Relaxed structures: Pnma SrZrO3(101) on Pnma CsPbBr3(010)

1 cell of SrZrO3(101) on 1 of CsPbBr3(010), with [010] along [001]; the film is strained by +2.7% and −3.2% in the plane and +0.2% along its normal. The learned potential PET-MAD placed the film on the substrate, for up to three pairs of terminations. DFT then relaxed up to 6 Å on each side of the interface, with the rest of the substrate held and the rest of the film rigid, and the same atoms of each slab alone.

The interface (24 Br, 8 Cs, 60 O, 8 Pb, 20 Sr and 20 Zr atoms), relaxed in r2SCAN+rVV10:
140
Lattice="7.9385 0 0 0 8.429 0 0 0 56" pbc="T T F"
Br 0.334 0.029 7.242
Br 3.622 4.257 7.246
Cs 7.91 3.66 7.528
Cs 4.011 7.874 7.529
Br 5.485 1.664 9.848
Br 6.424 5.88 9.85
Pb 3.96 4.213 10.169
Pb 0.011 8.424 10.165
Br 1.503 2.573 10.638
Br 2.468 6.785 10.638
Cs 3.791 0.582 13.2
Br 4.482 4.184 13.2
Cs 0.179 4.796 13.2
Br 7.426 8.398 13.2
Br 1.507 2.561 15.731
Br 2.463 6.776 15.731
Pb 0 0 16.139
Pb 3.969 4.215 16.139
Br 5.476 1.653 16.547
Br 6.432 5.868 16.547
Br 0.513 0.031 19.078
Cs 7.76 3.633 19.078
Br 3.457 4.245 19.078
Cs 4.148 7.847 19.078
Br 5.476 1.653 21.61
Br 6.432 5.868 21.61
Pb 0 0 22.018
Pb 3.969 4.215 22.018
Br 1.507 2.561 22.426
Br 2.463 6.776 22.426
Cs 3.944 0.491 24.904
Cs 0.052 4.73 24.893
Br 7.725 0.046 24.99
Br 4.195 4.254 24.989
Br 1.843 2.423 27.437
Br 2.148 6.63 27.438
Br 6.21 2.493 27.503
Br 5.765 6.665 27.502
Pb 3.994 4.221 28.066
Pb 0.003 0.003 28.166
O 3.995 2.658 29.906
O 0.022 6.788 29.903
Zr 2.038 2.289 30.348
O 2.034 0.258 30.377
O 5.956 0.263 30.387
Zr 5.952 2.294 30.357
Zr 1.994 6.508 30.359
Zr 5.989 6.508 30.369
O 1.969 4.475 30.539
O 6.016 4.478 30.565
O 0.027 2.337 30.697
O 3.991 6.534 30.72
Sr 0.027 0.228 32.199
Sr 3.995 0.112 32.335
O 2.438 2.228 32.332
O 5.544 2.229 32.34
Sr 0.027 4.406 32.273
Sr 3.991 4.356 32.282
O 1.586 6.68 32.332
O 6.401 6.693 32.34
O 3.994 6.35 33.88
O 0.025 1.991 34.019
O 1.723 4.436 34.203
O 6.266 4.438 34.204
Zr 2.029 2.329 34.395
Zr 5.96 2.33 34.395
Zr 2.013 6.517 34.385
Zr 5.975 6.519 34.387
O 2.279 0.218 34.583
O 5.708 0.219 34.59
O 3.993 2.699 34.747
O 0.025 6.782 34.829
Sr 0.025 0.366 36.325
Sr 0.026 4.527 36.28
O 1.659 2.58 36.437
O 6.33 2.58 36.436
O 2.361 6.264 36.436
O 5.628 6.267 36.436
Sr 3.994 0.049 36.548
Sr 3.995 4.317 36.594
O 3.995 2.065 38.043
O 1.7 0.194 38.238
O 6.291 0.194 38.239
O 0.026 6.077 38.224
Zr 2.01 2.297 38.492
Zr 5.98 2.298 38.492
Zr 2.01 6.512 38.493
Zr 5.979 6.513 38.494
O 2.321 4.405 38.749
O 5.669 4.406 38.747
O 3.994 6.949 38.761
O 0.025 2.536 38.942
Sr 0.026 0.281 40.393
Sr 0.025 4.548 40.438
O 2.361 2.017 40.549
O 5.628 2.021 40.549
O 1.659 6.763 40.55
O 6.33 6.763 40.55
Sr 3.995 0.071 40.707
Sr 3.994 4.231 40.661
O 3.995 6.247 42.156
O 0.026 1.83 42.337
O 1.7 4.376 42.351
O 6.291 4.377 42.352
Zr 2.01 2.266 42.606
Zr 5.979 2.266 42.607
Zr 2.01 6.48 42.605
Zr 5.98 6.481 42.605
O 2.321 0.159 42.862
O 5.669 0.16 42.86
O 3.994 2.703 42.874
O 0.025 6.718 43.055
Sr 0.024 0.296 44.526
Sr 0.025 4.458 44.497
O 2.37 6.213 44.639
O 5.62 6.215 44.64
Sr 3.993 0.007 44.735
O 1.653 2.502 44.654
O 6.336 2.501 44.654
Sr 3.995 4.263 44.803
O 3.995 1.982 46.321
O 0.025 6.011 46.437
O 1.632 0.149 46.499
O 6.358 0.149 46.501
Zr 1.979 2.225 46.745
Zr 6.01 2.226 46.746
Zr 2.031 6.466 46.737
Zr 5.957 6.466 46.737
O 3.994 7.018 46.894
O 2.361 4.356 46.962
O 5.628 4.356 46.962
O 0.025 2.599 47.21
Sr 0.025 0.128 48.55
Sr 0.025 4.696 48.535
Sr 3.992 0.163 48.712
Sr 3.995 3.903 48.728
O 6.301 6.649 48.74
O 1.686 6.652 48.739
O 2.383 1.993 48.756
O 5.604 1.993 48.757

The strained slab of Pnma SrZrO3(101) alone (60 O, 20 Sr and 20 Zr atoms), relaxed in r2SCAN+rVV10:
100
Lattice="7.9385 0 0 0 8.429 0 0 0 33.6" pbc="T T F"
O 3.996 2.394 7.279
O 0.027 6.521 7.31
O 2.031 0.225 8.044
O 5.962 0.225 8.046
Zr 2.101 2.309 7.955
Zr 5.889 2.309 7.955
Zr 1.934 6.528 7.969
Zr 6.057 6.528 7.967
O 0.028 2.335 8.093
O 3.997 6.527 8.121
O 2.016 4.438 8.19
O 5.977 4.436 8.188
Sr 0.025 0.294 9.726
Sr 3.994 0.097 9.828
Sr 0.024 4.362 9.824
Sr 3.995 4.432 9.839
O 2.474 2.236 9.907
O 5.518 2.237 9.907
O 1.546 6.667 9.908
O 6.447 6.665 9.907
O 3.995 6.406 11.412
O 0.027 2.051 11.535
O 1.744 4.449 11.774
O 6.248 4.449 11.775
Zr 2.036 2.339 11.965
Zr 5.955 2.339 11.965
Zr 2.01 6.53 11.956
Zr 5.981 6.53 11.955
O 2.254 0.232 12.166
O 5.74 0.232 12.163
O 3.996 2.699 12.331
O 0.026 6.786 12.392
Sr 0.027 4.531 13.843
Sr 0.027 0.369 13.888
O 1.66 2.583 14
O 6.331 2.584 13.999
O 2.362 6.267 13.999
O 5.63 6.271 13.999
Sr 3.996 0.052 14.111
Sr 3.997 4.321 14.157
O 3.997 2.068 15.606
O 1.701 0.197 15.801
O 6.292 0.197 15.802
O 0.028 6.08 15.787
Zr 2.011 2.301 16.055
Zr 5.981 2.301 16.055
Zr 2.012 6.516 16.056
Zr 5.981 6.516 16.057
O 2.323 4.409 16.312
O 5.671 4.41 16.31
O 3.996 6.953 16.324
O 0.026 2.539 16.505
Sr 0.027 0.285 17.956
Sr 0.027 4.552 18.001
O 2.362 2.021 18.112
O 5.63 2.025 18.112
O 1.66 6.766 18.113
O 6.331 6.766 18.112
Sr 3.996 4.235 18.224
Sr 3.997 0.074 18.27
O 3.997 6.251 19.719
O 0.028 1.834 19.9
O 1.701 4.38 19.914
O 6.292 4.38 19.915
Zr 2.012 2.27 20.169
Zr 5.981 2.27 20.17
Zr 2.011 6.483 20.168
Zr 5.981 6.484 20.168
O 2.323 0.162 20.425
O 5.671 0.163 20.423
O 3.996 2.707 20.437
O 0.026 6.722 20.618
Sr 0.026 0.3 22.089
Sr 0.027 4.462 22.06
O 1.655 2.506 22.217
O 6.338 2.505 22.217
O 2.372 6.216 22.202
O 5.621 6.218 22.203
Sr 3.995 0.011 22.298
Sr 3.996 4.267 22.366
O 3.996 1.986 23.884
O 0.027 6.015 24
O 1.634 0.152 24.062
O 6.359 0.153 24.064
Zr 1.98 2.229 24.308
Zr 6.011 2.23 24.309
Zr 2.033 6.47 24.3
Zr 5.959 6.47 24.3
O 2.362 4.36 24.525
O 5.629 4.359 24.524
O 3.995 7.021 24.457
O 0.026 2.603 24.773
Sr 0.026 0.131 26.113
Sr 0.027 4.699 26.098
Sr 3.994 0.167 26.275
O 2.384 1.996 26.319
O 5.606 1.997 26.32
Sr 3.996 3.907 26.291
O 1.687 6.655 26.302
O 6.302 6.652 26.303

The interface (24 Br, 8 Cs, 60 O, 8 Pb, 20 Sr and 20 Zr atoms), relaxed in r2SCAN+rVV10:
140
Lattice="7.9385 0 0 0 8.429 0 0 0 56" pbc="T T F"
Br 0.334 0.029 6.793
Br 3.622 4.257 6.797
Cs 7.91 3.66 7.08
Cs 4.011 7.874 7.08
Br 5.485 1.664 9.399
Br 6.424 5.88 9.402
Pb 3.96 4.213 9.72
Pb 0.011 8.424 9.716
Br 1.503 2.573 10.189
Br 2.468 6.785 10.189
Cs 3.791 0.582 12.751
Br 4.482 4.184 12.751
Cs 0.179 4.796 12.751
Br 7.426 8.398 12.751
Br 1.507 2.561 15.282
Br 2.463 6.776 15.282
Pb 0 0 15.69
Pb 3.969 4.215 15.69
Br 5.476 1.653 16.099
Br 6.432 5.868 16.099
Br 0.513 0.031 18.63
Cs 7.76 3.633 18.63
Br 3.457 4.245 18.63
Cs 4.148 7.847 18.63
Br 5.476 1.653 21.161
Br 6.432 5.868 21.161
Pb 0 0 21.569
Pb 3.969 4.215 21.569
Br 1.507 2.561 21.977
Br 2.463 6.776 21.977
Cs 3.824 0.609 24.391
Cs 0.083 4.723 24.388
Br 4.329 4.371 24.52
Br 7.586 8.348 24.545
Br 1.752 2.647 27.043
Br 5.684 1.945 27.275
Br 2.857 7.2 27.542
Pb 0.009 0.16 27.716
Pb 4.067 4.393 27.666
Br 6.952 5.766 27.767
O 7.679 0.318 30.043
O 3.671 4.153 29.99
Sr 2.1 2.187 30.106
Sr 1.819 5.984 30.138
O 4.314 0.494 30.267
Sr 5.984 2.329 30.343
O 0.429 3.941 30.28
Sr 5.768 6.802 30.36
O 5.932 4.683 31.683
O 3.613 6.49 31.897
O 1.947 0.68 32.009
O 0.278 6.47 31.963
Zr 7.934 0.132 32.198
Zr 3.928 0.195 32.184
Zr 7.895 4.306 32.177
Zr 3.986 4.389 32.209
O 7.534 2.227 32.471
O 4.266 2.329 32.453
O 5.94 8.17 32.485
O 1.991 4.167 32.616
Sr 1.969 6.386 34.105
Sr 1.966 2.14 34.161
O 4.324 4.665 34.239
O 0.336 8.319 34.249
O 7.566 4.608 34.278
O 3.59 8.339 34.284
Sr 5.934 2.413 34.397
Sr 5.965 6.595 34.419
O 5.944 0.41 35.862
O 1.975 4.827 36.043
O 0.301 2.28 36.059
O 3.648 2.281 36.057
Zr 3.958 0.177 36.312
Zr 7.928 0.176 36.312
Zr 3.959 4.391 36.313
Zr 7.928 4.391 36.313
O 5.943 3.954 36.581
O 4.27 6.498 36.568
O 7.618 6.497 36.566
O 1.974 8.367 36.761
Sr 1.974 2.193 38.213
Sr 1.974 6.355 38.257
O 4.309 0.457 38.368
O 7.577 0.453 38.368
O 0.34 4.141 38.369
O 3.607 4.141 38.369
Sr 5.944 2.404 38.526
Sr 5.943 6.672 38.48
O 5.944 4.656 39.975
O 1.975 0.644 40.157
O 0.301 6.527 40.172
O 3.648 6.527 40.17
Zr 3.959 0.208 40.426
Zr 7.928 0.208 40.426
Zr 3.958 4.423 40.425
Zr 7.928 4.423 40.425
O 4.27 2.316 40.681
O 7.618 2.315 40.68
O 5.943 8.2 40.694
O 1.974 4.185 40.874
Sr 1.974 6.44 42.326
Sr 1.974 2.172 42.37
O 4.309 4.703 42.481
O 7.577 4.7 42.481
O 0.34 8.387 42.482
O 3.607 8.387 42.482
Sr 5.943 2.489 42.593
Sr 5.944 6.65 42.639
O 5.944 0.473 44.088
O 0.301 2.344 44.285
O 3.648 2.345 44.283
O 1.975 4.89 44.27
Zr 3.956 0.214 44.524
Zr 7.93 0.214 44.524
Zr 0.011 4.448 44.518
Zr 3.937 4.449 44.517
O 4.262 6.561 44.708
O 7.626 6.561 44.708
O 5.943 4.104 44.919
O 1.974 0.051 45.066
O 4.414 0.373 46.57
O 7.473 0.374 46.57
O 0.413 4.321 46.583
O 3.537 4.321 46.583
Sr 1.974 6.513 46.63
Sr 1.973 2.207 46.651
Sr 5.942 6.493 46.673
Sr 5.942 2.418 46.793
O 0.003 6.546 48.28
O 3.948 6.545 48.282
O 1.976 0.209 48.363
O 5.945 4.453 48.436
Zr 4.029 0.214 48.512
Zr 7.858 0.214 48.511
O 0.007 2.334 48.465
O 3.943 2.334 48.465
Zr 0.077 4.424 48.542
Zr 3.872 4.424 48.541
O 5.944 0.177 49.152
O 1.975 4.509 49.203

The strained slab of Pnma SrZrO3(101) alone (60 O, 20 Sr and 20 Zr atoms), relaxed in r2SCAN+rVV10:
100
Lattice="7.9385 0 0 0 8.429 0 0 0 33.6" pbc="T T F"
O 4.286 0.34 7.296
O 7.597 0.339 7.296
O 0.36 4.154 7.271
O 3.588 4.155 7.271
Sr 1.973 6.063 7.313
Sr 1.975 2.325 7.354
Sr 5.942 2.267 7.497
Sr 5.941 6.824 7.504
O 5.942 4.732 8.824
O 1.973 0.711 9.136
O 0.343 6.489 9.088
O 3.603 6.489 9.088
Zr 0.008 0.173 9.299
Zr 3.938 0.173 9.299
Zr 3.989 4.371 9.287
Zr 7.896 4.37 9.287
O 4.338 2.285 9.521
O 7.547 2.285 9.521
O 5.942 8.15 9.606
O 1.973 4.087 9.682
Sr 1.973 6.401 11.239
Sr 1.972 2.145 11.302
O 4.308 4.633 11.374
O 7.577 4.632 11.374
O 0.347 8.352 11.388
O 3.598 8.352 11.388
Sr 5.942 2.426 11.511
Sr 5.943 6.593 11.545
O 5.942 0.42 12.981
O 0.299 2.291 13.178
O 3.647 2.291 13.176
O 1.973 4.837 13.163
Zr 3.957 0.188 13.431
Zr 7.927 0.187 13.431
Zr 3.958 4.402 13.432
Zr 7.927 4.401 13.432
O 5.942 3.965 13.7
O 4.269 6.509 13.687
O 7.617 6.508 13.686
O 1.972 8.378 13.88
Sr 1.973 2.204 15.332
Sr 1.973 6.365 15.376
O 4.308 0.468 15.487
O 7.576 0.464 15.487
O 0.339 4.151 15.488
O 3.606 4.151 15.488
Sr 5.942 2.414 15.645
Sr 5.942 6.683 15.599
O 5.942 4.667 17.094
O 1.973 0.655 17.276
O 0.299 6.537 17.291
O 3.647 6.538 17.289
Zr 3.958 0.219 17.545
Zr 7.927 0.218 17.546
Zr 3.957 4.434 17.544
Zr 7.927 4.433 17.544
O 4.269 2.326 17.8
O 7.617 2.325 17.799
O 5.942 8.211 17.813
O 1.972 4.195 17.993
Sr 1.973 6.45 19.445
Sr 1.973 2.183 19.489
O 4.308 4.714 19.6
O 7.576 4.71 19.601
O 0.339 8.398 19.601
O 3.606 8.398 19.601
Sr 5.942 2.5 19.712
Sr 5.942 6.661 19.758
O 5.942 0.484 21.207
O 0.299 2.355 21.404
O 3.647 2.355 21.402
O 1.973 4.901 21.389
Zr 3.955 0.225 21.643
Zr 7.929 0.224 21.643
Zr 0.01 4.458 21.637
Zr 3.936 4.459 21.637
O 4.261 6.572 21.827
O 7.625 6.571 21.827
O 5.942 4.115 22.038
O 1.973 0.061 22.185
O 4.413 0.384 23.689
O 7.471 0.384 23.689
O 0.412 4.332 23.702
O 3.535 4.331 23.703
Sr 1.972 6.524 23.749
Sr 1.972 2.217 23.77
Sr 5.941 6.504 23.792
Sr 5.941 2.429 23.912
O 0.001 6.557 25.399
O 3.946 6.556 25.401
O 1.975 0.22 25.482
Zr 4.028 0.224 25.631
Zr 7.857 0.225 25.63
O 0.006 2.344 25.584
O 3.942 2.345 25.584
O 5.944 4.464 25.555
Zr 0.076 4.434 25.661
Zr 3.871 4.435 25.661
O 5.943 0.188 26.271
O 1.974 4.52 26.322

The interface (24 Br, 8 Cs, 60 O, 8 Pb, 20 Sr and 20 Zr atoms), relaxed in r2SCAN+rVV10:
140
Lattice="7.9385 0 0 0 8.429 0 0 0 56" pbc="T T F"
Br 1.505 2.503 7.019
Br 2.477 6.724 7.019
Pb 3.928 4.142 7.242
Pb 0.044 8.354 7.242
Br 5.606 1.722 7.801
Br 6.309 5.936 7.807
Br 0.515 0.004 10.068
Cs 7.768 3.653 10.118
Br 3.457 4.221 10.072
Cs 4.153 7.87 10.117
Br 5.476 1.653 12.664
Br 6.432 5.868 12.664
Pb 0 0 13.072
Pb 3.969 4.215 13.072
Br 1.507 2.561 13.481
Br 2.463 6.776 13.481
Cs 3.791 0.582 16.012
Br 4.482 4.184 16.012
Cs 0.179 4.796 16.012
Br 7.426 8.398 16.012
Br 1.507 2.561 18.543
Br 2.463 6.776 18.543
Pb 0 0 18.951
Pb 3.969 4.215 18.951
Br 5.476 1.653 19.359
Br 6.432 5.868 19.359
Br 0.513 0.031 21.89
Cs 7.76 3.633 21.89
Br 3.457 4.245 21.89
Cs 4.148 7.847 21.89
Br 5.537 1.731 24.261
Br 6.349 5.952 24.329
Pb 7.898 0.039 24.846
Pb 3.989 4.229 24.858
Br 2.4 6.735 25.119
Br 1.502 2.571 25.178
Cs 3.875 0.638 27.332
Cs 0.109 4.964 27.475
Br 7.394 8.405 27.841
Br 4.492 4.063 27.859
O 4.039 7.792 29.923
O 0.07 3.483 29.977
Zr 2.016 3.528 30.637
Zr 6.043 3.529 30.57
O 2.022 5.641 30.605
O 6.062 5.658 30.631
Zr 2.123 7.728 30.642
Zr 5.986 7.744 30.554
O 2.096 1.424 30.78
O 5.982 1.44 30.791
O 4.029 3.536 31.026
O 0.088 7.773 30.972
Sr 0.051 1.421 32.443
Sr 0.043 5.693 32.402
Sr 4.063 1.412 32.502
O 6.466 3.659 32.533
Sr 4.081 5.545 32.529
O 5.584 7.662 32.534
O 1.564 3.656 32.553
O 2.561 7.634 32.561
O 4.038 3.382 34.099
O 0.077 7.438 34.229
O 1.787 1.437 34.413
O 6.296 1.441 34.414
Zr 2.057 3.525 34.605
Zr 6.027 3.525 34.593
Zr 2.08 7.765 34.617
Zr 6.007 7.768 34.598
O 2.308 5.647 34.808
O 5.775 5.65 34.783
O 0.071 3.784 35.039
O 4.045 8.099 34.991
Sr 0.072 1.529 36.491
Sr 0.072 5.796 36.535
O 2.407 3.266 36.646
O 5.675 3.269 36.646
O 1.705 8.011 36.647
O 6.376 8.011 36.647
Sr 4.042 1.319 36.804
Sr 4.041 5.479 36.758
O 4.042 7.495 38.253
O 0.072 3.078 38.434
O 1.746 5.624 38.448
O 6.337 5.625 38.449
Zr 2.057 3.514 38.703
Zr 6.026 3.514 38.704
Zr 2.056 7.728 38.702
Zr 6.026 7.729 38.703
O 2.368 1.407 38.959
O 5.715 1.408 38.957
O 4.041 3.951 38.972
O 0.071 7.967 39.152
Sr 0.072 1.55 40.648
Sr 0.072 5.712 40.604
O 1.705 3.764 40.76
O 6.376 3.765 40.76
O 2.407 7.448 40.759
O 5.675 7.452 40.759
Sr 4.041 1.233 40.871
Sr 4.042 5.501 40.917
O 4.042 3.249 42.366
O 0.072 7.261 42.547
O 1.746 1.378 42.561
O 6.337 1.378 42.563
Zr 2.056 3.482 42.815
Zr 6.026 3.482 42.816
Zr 2.057 7.697 42.816
Zr 6.026 7.697 42.817
O 2.368 5.589 43.072
O 5.715 5.59 43.07
O 4.041 8.134 43.085
O 0.071 3.72 43.265
Sr 0.072 1.46 44.707
Sr 0.071 5.727 44.736
O 2.416 3.214 44.85
O 5.666 3.217 44.85
Sr 4.04 5.438 44.945
O 1.7 7.933 44.864
O 6.383 7.932 44.865
Sr 4.041 1.265 45.013
O 4.041 7.413 46.531
O 0.072 3.013 46.647
O 1.679 5.58 46.709
O 6.404 5.58 46.711
Zr 2.078 3.468 46.947
Zr 6.003 3.468 46.948
Zr 2.025 7.656 46.955
Zr 6.056 7.657 46.956
O 4.04 4.019 47.104
O 2.407 1.358 47.172
O 5.674 1.357 47.172
O 0.071 8.03 47.42
Sr 0.071 1.698 48.745
Sr 0.071 5.558 48.76
Sr 4.041 0.905 48.938
O 1.732 3.654 48.949
Sr 4.039 5.594 48.922
O 6.347 3.651 48.95
O 2.429 7.423 48.967
O 5.65 7.424 48.968
